Relaxed structures from a DFT study of the aqueous half-reaction [VF2(H2O)4]⁺ + e⁻ ⇌ [VF2(H2O)4]

They can include metastable forms and fragments. Learned potentials proposed many of the starting structures.

A dissolved species (2 F, 8 H, 4 O and 1 V atoms, quartet), relaxed in B3LYP-D4 in a continuum of water:
15
pbc="F F F"
V -0.008 0.133 0.017
F -1.47 0.279 -1.392
F 1.451 -0.019 1.427
O -1.118 1.506 1.335
O 1.142 -1.181 -1.323
O -1.048 -1.581 0.929
O 0.995 1.89 -0.856
H 0.629 -1.616 -2.023
H -2.086 1.441 1.299
H 1.962 1.906 -0.77
H 0.823 2.033 -1.8
H -0.487 -2.175 1.453
H 1.644 -1.895 -0.896
H -1.534 -2.161 0.321
H -0.895 1.439 2.278

A dissolved species (2 F, 8 H, 4 O and 1 V atoms, quartet), relaxed in B3LYP-D4 in a continuum of water:
15
pbc="F F F"
V -0.32 0.091 -0.5
F 0.261 0.28 -2.43
F -2.307 0.317 -0.824
O 1.802 -0.29 0.015
O -0.05 2.265 -0.239
O -0.753 -0.02 1.672
O -0.558 -2.092 -0.706
H 2.185 0.238 0.734
H 0.48 2.689 -0.933
H 0.061 -2.644 -0.203
H -1.698 0.024 1.889
H -1.439 -2.435 -0.486
H 0.345 2.56 0.597
H -0.424 -0.802 2.143
H 2.414 -0.18 -0.731

A dissolved species with 12 outer waters (2 F, 32 H, 16 O and 1 V atoms, quartet), relaxed in B3LYP-D4 in a continuum of water:
51
pbc="F F F"
V -0.441 0.136 0.75
F -0.036 0.686 -1.196
F -2.497 0.45 0.381
O 1.67 -0.235 1.183
O -0.28 2.202 1.406
O -0.875 -0.365 2.845
O -0.634 -1.983 0.183
H 1.855 -0.921 1.878
H -0.517 2.883 0.725
H 0.031 -2.276 -0.502
H -1.8 -0.098 3.057
H -1.527 -2.135 -0.214
H 0.637 2.413 1.695
H -0.83 -1.333 3.002
H 2.237 -0.482 0.41
O -3.498 0.491 2.824
H -3.611 1.404 3.129
H -3.252 0.566 1.868
O -0.389 -3.086 2.642
H -0.518 -2.877 1.683
H -0.866 -3.91 2.821
O 2.198 1.38 -2.247
H 1.319 1.214 -1.797
H 2.473 2.274 -1.997
O 3.149 -0.842 -1.022
H 4.11 -0.948 -0.959
H 2.99 -0.002 -1.523
O -3.189 -1.834 -0.755
H -3.859 -2.295 -0.228
H -3.094 -0.943 -0.335
O -0.333 -0.889 -3.307
H 0.292 -0.468 -3.937
H -0.315 -0.286 -2.522
O 1.123 -2.638 -1.751
H 1.912 -2.094 -1.532
H 0.641 -2.098 -2.426
O 2.116 -2.109 3.087
H 2.817 -2.728 2.832
H 1.276 -2.618 3
O -1.023 3.973 -0.528
H -1.799 3.466 -0.879
H -1.397 4.791 -0.167
O -3.019 2.328 -1.383
H -3.919 2.647 -1.216
H -2.871 1.607 -0.718
O 1.622 0.517 -4.8
H 1.927 0.899 -3.942
H 2.351 -0.053 -5.092
O 2.374 2.227 2.179
H 2.286 1.312 1.818
H 2.983 2.679 1.575

A dissolved species with 12 outer waters (2 F, 32 H, 16 O and 1 V atoms, quartet), relaxed in B3LYP-D4 in a continuum of water:
51
pbc="F F F"
V 0.684 0.199 -0.213
F 1.227 -0.207 -2.169
F -1.328 -0.304 -0.602
O 2.748 0.729 0.277
O 0.215 2.273 -0.6
O 0.261 0.651 1.911
O 1.152 -1.866 0.37
H 2.75 1.597 0.732
H 0.14 2.653 -1.518
H 1.331 -1.881 1.342
H -0.707 0.589 2.08
H 0.348 -2.43 0.239
H 0.755 2.886 -0.072
H 0.677 -0.05 2.471
H 3.274 0.835 -0.552
O -1.305 -2.947 -0.092
H -1.456 -2.02 -0.389
H -1.72 -2.968 0.797
O -0.455 -2.978 4.332
H -1.221 -2.838 3.72
H -0.736 -2.602 5.18
O 1.811 2.953 1.689
H 2.071 3.484 2.456
H 1.202 2.26 2.027
O -2.959 3.227 -2.743
H -2.948 2.241 -2.673
H -3.229 3.537 -1.866
O 1.425 -1.52 3.067
H 2.268 -1.521 3.545
H 0.789 -2.064 3.605
O -2.423 0.065 1.754
H -2.167 -0.024 0.8
H -3.19 0.656 1.78
O 3.699 0.622 -2.292
H 2.762 0.303 -2.388
H 3.728 1.469 -2.761
O -0.181 3.218 -3.087
H -1.149 3.368 -2.988
H -0.134 2.358 -3.573
O -2.659 0.498 -2.699
H -2.192 0.17 -1.885
H -3.4 -0.107 -2.845
O -2.418 -2.567 2.475
H -3.305 -2.913 2.659
H -2.537 -1.601 2.292
O -0.246 0.657 -4.154
H -1.155 0.527 -3.809
H 0.328 0.286 -3.435
O 3.425 -2.75 -0.97
H 3.543 -3.68 -0.73
H 2.609 -2.473 -0.494
